Relaxed structures: amorphous Fe58Co30B6P6

A learned potential made each cell by melting and quenching, and DFT then relaxed it at 0 K.

A cell of the glass, with its volume free (6 B, 30 Co, 58 Fe and 6 P atoms), relaxed in r2SCAN:
100
Lattice="10.4079 0 0 0 10.4079 0 0 0 10.4079" pbc="T T T"
Fe 0.006 4.274 0.036
Fe 3.769 7.277 0.15
B 2.148 3.827 0.285
Co 5.654 8.739 0.381
Fe 1.755 0.545 0.514
Fe 3.868 4.82 0.551
Fe 8.104 5.295 0.669
Fe 4.935 0.528 1.037
Co 5.7 3.248 1.132
Fe 1.562 6.369 1.205
P 8.096 9.746 1.32
Co 7.315 1.537 1.371
Fe 5.796 5.949 1.44
Co 0.915 2.684 1.606
Fe 9.672 7.243 1.715
Fe 2.974 9.078 1.658
Fe 3.367 2.337 1.754
Fe 8.977 3.212 1.874
Co 9.912 0.678 2.109
Fe 7.345 7.699 2.079
Co 0.738 9.023 2.372
Fe 2.152 4.45 2.562
Co 10.297 4.991 2.601
Fe 3.58 6.545 2.552
Fe 5.064 8.318 2.685
Co 1.819 0.72 2.912
Co 4.518 4.269 2.904
P 8.049 5.74 3.029
Fe 6.557 10.139 2.987
Fe 6.924 3.873 3.189
Fe 5.563 2.037 3.318
Fe 4.014 0.274 3.386
Fe 8.926 9.122 3.436
Fe 8.248 1.572 3.544
Co 1.391 6.812 3.46
Co 5.748 6.058 3.79
Fe 0.554 2.561 3.964
Fe 3.185 2.696 4.141
Co 9.527 6.717 4.249
Fe 2.599 8.708 4.224
B 0.396 8.417 4.421
Co 0.112 0.087 4.527
Fe 9.023 4.042 4.52
Co 7.115 7.876 4.63
Co 3.26 5.586 4.681
P 5.257 9.34 4.743
Co 1.037 4.883 4.895
Co 2.423 0.778 5.254
Fe 4.99 4.047 5.347
Fe 7.724 10.297 5.29
Co 6.95 2.677 5.423
Fe 7.196 5.311 5.629
Fe 4.818 7.196 5.647
Fe 4.949 1.14 5.695
Fe 9.167 1.855 5.651
B 0.124 3.471 5.95
Fe 1.269 7.079 5.886
Co 9.345 8.477 5.867
Fe 2.451 3.319 6.301
B 9.6 0.056 6.428
Fe 9.501 5.888 6.405
Fe 1.119 9.41 6.461
Fe 3.594 9.39 6.617
Fe 0.813 1.549 6.72
Co 6.148 9.3 6.687
Fe 2.956 5.747 7.006
Fe 7.431 7.283 7.15
Co 8.848 3.517 7.156
Fe 7.211 1.277 7.424
Fe 5.418 5.568 7.371
Fe 4.95 2.614 7.535
P 6.791 3.817 7.494
Fe 0.723 4.533 7.666
Fe 2.983 1.13 7.764
Fe 8.773 9.361 7.942
Co 10.279 7.51 8.084
Co 9.459 1.197 8.225
Fe 2.281 7.789 8.152
Fe 4.679 7.837 8.185
Fe 5.188 0.197 8.462
Fe 3.319 3.949 8.567
Fe 8.41 5.44 8.626
Co 1.137 10.203 8.692
B 9.921 3.203 8.769
P 6.654 8.841 8.769
B 4.092 5.898 8.986
Fe 1.402 2.499 9.187
Fe 1.911 5.682 9.405
Co 5.724 4.308 9.454
Fe 6.235 6.609 9.587
Fe 3.382 9.646 9.596
Co 7.649 0.222 9.711
Co 6.079 1.903 9.683
Fe 8.043 3.081 9.693
Co 3.79 2.113 9.903
P 10.132 6.474 10.005
Fe 8.297 7.898 10.038
Co 1.371 8.269 10.304
Co 9.854 1.726 10.385
Fe 9.944 9.698 10.384

A cell of the glass, with its volume free (6 B, 30 Co, 58 Fe and 6 P atoms), relaxed in r2SCAN:
100
Lattice="10.4205 0 0 0 10.4205 0 0 0 10.4205" pbc="T T T"
Fe 3.384 2.533 0.06
P 5.802 9.09 0.298
P 1.664 0.137 0.397
Co 5.266 0.911 0.396
Fe 3.413 9.071 0.487
Co 9.707 0.38 0.655
Fe 3.905 4.81 0.712
Co 0.251 6.447 0.657
Co 4.985 7.12 0.784
Fe 7.514 1.8 0.883
Fe 7.62 4.27 0.888
Fe 7.603 6.721 0.915
Fe 2.511 6.818 1.209
Fe 7.703 9.637 1.303
Fe 0.639 8.69 1.494
Co 1.358 4.382 1.652
Fe 9.699 2.668 1.775
B 3.036 3.109 2.07
Fe 3.496 1.027 2.2
Fe 5.165 2.991 2.182
Fe 5.779 5.379 2.208
Fe 9.617 5.006 2.337
Fe 0.914 0.529 2.507
Fe 5.061 9.449 2.452
Fe 9.168 7.386 2.712
Co 6.677 7.703 2.748
B 7.719 5.726 2.79
Co 2.546 9.004 2.772
Co 8.975 0.854 2.936
Fe 6.464 1.012 2.859
Fe 3.149 4.909 3.072
Co 1.331 2.631 3.229
Fe 7.537 3.509 3.294
Fe 1.148 6.719 3.254
Fe 4.132 7.153 3.274
P 7.972 9.35 3.505
Fe 10.343 9.1 3.884
Fe 3.512 2.701 4.164
B 4.021 9.026 4.345
Co 5.069 4.778 4.434
Fe 2.344 0.43 4.547
Fe 4.777 0.569 4.461
Co 9.504 3.015 4.583
Fe 0.875 4.578 4.578
Fe 8.993 5.569 4.552
Fe 6.722 6.354 4.634
Fe 6.084 8.976 4.854
Fe 7.729 0.674 4.99
Fe 5.903 2.613 5.008
Fe 2.174 8.359 4.979
Fe 10.394 0.852 5.079
Fe 2.713 5.955 5.201
Fe 8.457 8.166 5.439
Co 1.64 2.621 5.741
Co 7.349 4.257 5.748
Fe 4.548 7.269 5.678
Fe 0.236 6.739 5.84
Co 3.78 3.967 6.216
P 0.246 9.094 6.169
B 6.516 7.414 6.383
Fe 3.996 9.571 6.447
Co 3.818 1.582 6.531
Fe 9.683 4.433 6.636
Fe 6.06 0.729 6.676
Fe 8.092 2.325 6.724
Co 1.677 0.219 6.908
Co 8.241 6.327 6.93
Fe 8.92 0.092 7.141
Fe 5.904 5.484 7.149
Fe 1.838 4.945 7.225
B 3.744 5.92 7.207
Fe 2.171 7.491 7.212
Co 6.963 9.118 7.211
Co 10.413 2.073 7.343
Co 5.699 3.079 7.351
Fe 9.488 8.227 7.926
Co 5.028 7.52 8.008
Fe 2.316 2.594 8.113
Co 7.606 4.035 8.403
P 3.344 8.858 8.538
P 0.287 3.828 8.559
Co 4.002 4.302 8.607
Fe 0.322 6.298 8.592
B 4.575 1.9 8.711
Fe 5.314 10.034 8.72
Co 6.79 1.529 8.796
Fe 0.202 0.059 8.889
Co 3.007 0.545 9.081
Fe 3.185 6.488 9.238
Fe 8.447 6.007 9.278
Co 7.055 7.92 9.284
Fe 9.019 2.148 9.376
Co 8.055 10.124 9.353
Fe 1.353 8.414 9.548
Co 5.968 5.636 9.704
Co 1.886 4.624 9.859
Fe 5.75 3.286 10.021
Fe 0.96 2.267 10.329
Fe 9.322 8.246 10.308
Co 9.779 4.353 10.413

A cell of the glass, with its volume free (6 B, 30 Co, 58 Fe and 6 P atoms), relaxed in r2SCAN:
100
Lattice="10.4273 0 0 0 10.4273 0 0 0 10.4273" pbc="T T T"
Co 5.955 5.598 0.025
Fe 2.554 7.836 0.042
Fe 5.55 1.381 0.388
Co 8.289 1.706 0.427
Co 2.492 1.882 0.55
Co 3.314 5.678 0.505
Co 9.411 7.923 0.516
Fe 4.379 3.612 0.61
Fe 3.575 10.146 0.621
Fe 0.924 9.528 0.788
Fe 4.967 7.83 0.978
Co 7.288 9.771 0.969
Fe 6.66 3.595 1.224
Fe 0.171 1.884 1.511
Fe 1.193 4.095 1.462
Co 9.886 5.795 1.933
Fe 7.415 6.671 1.896
Fe 8.79 3.81 2.014
Co 1.34 7.129 1.96
Fe 9.309 10.277 2.067
Fe 5.308 5.523 2.212
P 2.029 0.464 2.257
Fe 5.253 10.105 2.289
Fe 6.951 1.477 2.497
Fe 4.233 1.839 2.489
Co 3.134 8.792 2.505
Fe 3.334 4.184 2.667
Co 9.168 8.04 2.783
B 7.117 4.786 2.961
P 9.049 1.879 3.165
Co 1.978 2.468 3.247
Co 3.594 6.607 3.176
Co 5.724 7.943 3.311
Co 0.844 9.19 3.259
Co 5.442 3.543 3.579
Fe 7.328 9.702 3.551
Co 1.529 5.343 3.709
Fe 10.374 3.609 3.798
B 2.077 7.624 3.93
Fe 3.206 0.146 4.119
Fe 8.832 5.426 4.09
Fe 0.425 0.904 4.176
B 5.085 9.739 4.317
Fe 7.561 3.295 4.369
Fe 0.101 7.12 4.407
Fe 6.221 5.892 4.522
Fe 5.792 1.314 4.785
Fe 7.971 7.664 4.752
Fe 3.936 4.967 4.894
Co 8.272 0.97 4.96
Fe 3.721 2.444 5.148
Fe 4.144 8.013 5.177
Fe 9.547 9.417 5.169
Fe 1.726 8.999 5.499
Fe 1.427 3.082 5.6
Co 2.346 6.542 5.707
Co 6.456 9.397 5.707
P 1.935 0.822 5.926
Fe 9.181 3.532 6.062
Fe 0.489 5.199 6.1
Fe 4.088 10.282 6.312
Fe 6.051 4.12 6.371
Fe 8.439 6.002 6.426
P 6.454 7.277 6.361
Fe 10.106 1.396 6.552
Fe 7.348 1.989 6.85
Fe 0.24 7.555 6.76
Co 4.509 6.213 6.873
Fe 3.028 4.124 7.064
B 6.012 0.295 7.177
Co 5.025 2.141 7.209
Fe 8.225 10.041 7.233
Fe 2.897 8.289 7.641
Fe 0.426 9.871 7.597
Fe 2.418 1.736 7.855
Fe 0.481 3.538 7.939
Fe 5.649 8.667 7.972
Co 8.351 4.248 8.085
Co 2.065 6.032 8.231
Co 8.688 7.914 8.197
P 9.97 5.845 8.33
Fe 6.694 6.01 8.273
Co 8.92 1.878 8.542
Co 4.506 0.229 8.712
Co 4.618 4.587 8.728
Fe 6.964 0.401 9.101
Fe 0.572 7.991 9.127
P 4.123 2.356 9.216
Fe 6.613 3.187 9.178
Co 4.447 6.912 9.154
Co 2.095 10.074 9.202
Fe 0.571 1.589 9.531
B 4.061 8.878 9.484
Fe 2.232 3.836 9.565
Fe 9.282 10.011 9.73
Fe 7.012 7.946 9.942
Fe 9.728 3.776 10.172
Co 8.418 5.828 10.158
Fe 0.774 5.906 10.346
B 5.526 9.653 10.279

A cell of the glass, with its volume free (6 B, 30 Co, 58 Fe and 6 P atoms), relaxed in r2SCAN:
100
Lattice="10.4159 0 0 0 10.4159 0 0 0 10.4159" pbc="T T T"
Co 4.852 1.814 0.053
Fe 0.66 4.056 0.086
P 2.791 1.083 0.366
Fe 2.548 7.794 0.621
Fe 8.139 6.76 0.732
Fe 10.341 8.343 0.653
Fe 4.622 4.221 0.795
Fe 0.42 1.778 0.959
Co 2.608 3.174 1.031
Fe 4.85 6.752 0.976
Co 7.889 9.371 1.261
Co 8.497 1.459 1.605
Fe 8.965 3.751 1.608
P 6.374 1.075 1.716
Fe 2.523 5.64 1.732
Fe 5.1 9.548 1.936
Fe 2.324 9.827 1.881
Co 10.19 6.009 2.08
Fe 4.164 1.635 2.336
Fe 10.162 10.157 2.292
Fe 6.122 3.321 2.36
Co 0.766 3.806 2.498
Co 6.466 7.605 2.517
Fe 1.822 1.593 2.843
Fe 7.59 5.379 2.883
Fe 3.686 7.654 2.899
Fe 8.841 7.935 2.865
Co 5.063 5.424 3.059
Fe 1.006 8.068 3.085
Fe 3.255 3.841 3.155
Co 7.748 10.313 3.418
Co 9.92 1.609 3.752
Fe 7.806 2.561 3.821
Fe 5.753 0.901 3.971
Co 9.493 4.463 4.042
Fe 1.682 5.723 4.009
Fe 3.529 10.031 4.028
Co 1.293 10.357 4.343
Fe 5.571 8.812 4.399
Co 1.187 3.089 4.644
Co 3.29 1.923 4.719
Fe 5.266 3.265 4.7
Fe 9.779 6.748 4.693
B 7.706 8.536 4.665
Co 9.542 9.535 4.668
Fe 7.15 6.621 4.859
P 2.626 7.909 4.879
Fe 4.591 6.605 5.061
B 8.638 1.02 5.399
Fe 7.175 4.409 5.45
Fe 3.233 4.487 5.458
Fe 9.234 3.043 5.927
Co 7.239 10.045 5.93
Co 6.882 2.005 6.042
Co 0.562 4.888 5.976
Fe 4.937 0.34 6.157
Fe 0.994 8.831 6.197
Fe 0.188 1.069 6.284
Fe 2.466 0.521 6.356
Fe 8.786 8 6.508
Fe 6.18 7.99 6.606
B 9.174 10.043 6.616
Fe 2.662 6.489 6.735
Co 3.613 8.81 6.783
Co 4.16 2.484 6.907
Fe 1.784 2.943 6.9
B 5.894 3.493 6.908
Fe 8.752 5.521 6.931
P 0.316 6.847 7.011
Fe 5.685 5.6 7.09
P 3.302 4.609 7.722
Fe 8.571 1.326 7.794
B 1.941 9.758 7.947
Co 10.143 3.446 8.02
Co 7.512 3.766 8.043
Co 6.026 1.626 8.23
Fe 7.845 9.413 8.22
Fe 10.266 9.38 8.277
Fe 5.466 9.693 8.264
Co 1.129 5.286 8.398
Fe 3.505 0.731 8.506
Fe 7.35 6.96 8.518
Fe 0.755 1.389 8.733
Fe 4.553 7.309 8.692
Fe 1.873 7.818 8.682
Co 5.056 3.787 8.801
Co 9.694 7.092 8.931
Fe 2.719 2.95 9.16
Fe 8.947 4.926 9.625
Co 9.055 2.45 9.839
Fe 3.125 5.594 9.808
B 8.553 8.48 9.902
Fe 6.989 0.447 10
Co 6.277 5.493 9.954
Co 1.574 9.93 9.96
Fe 9.438 0.101 10.16
Co 4.092 9.312 10.183
Fe 6.324 8.334 10.261
Fe 6.91 3.137 10.363
P 0.833 6.327 10.388
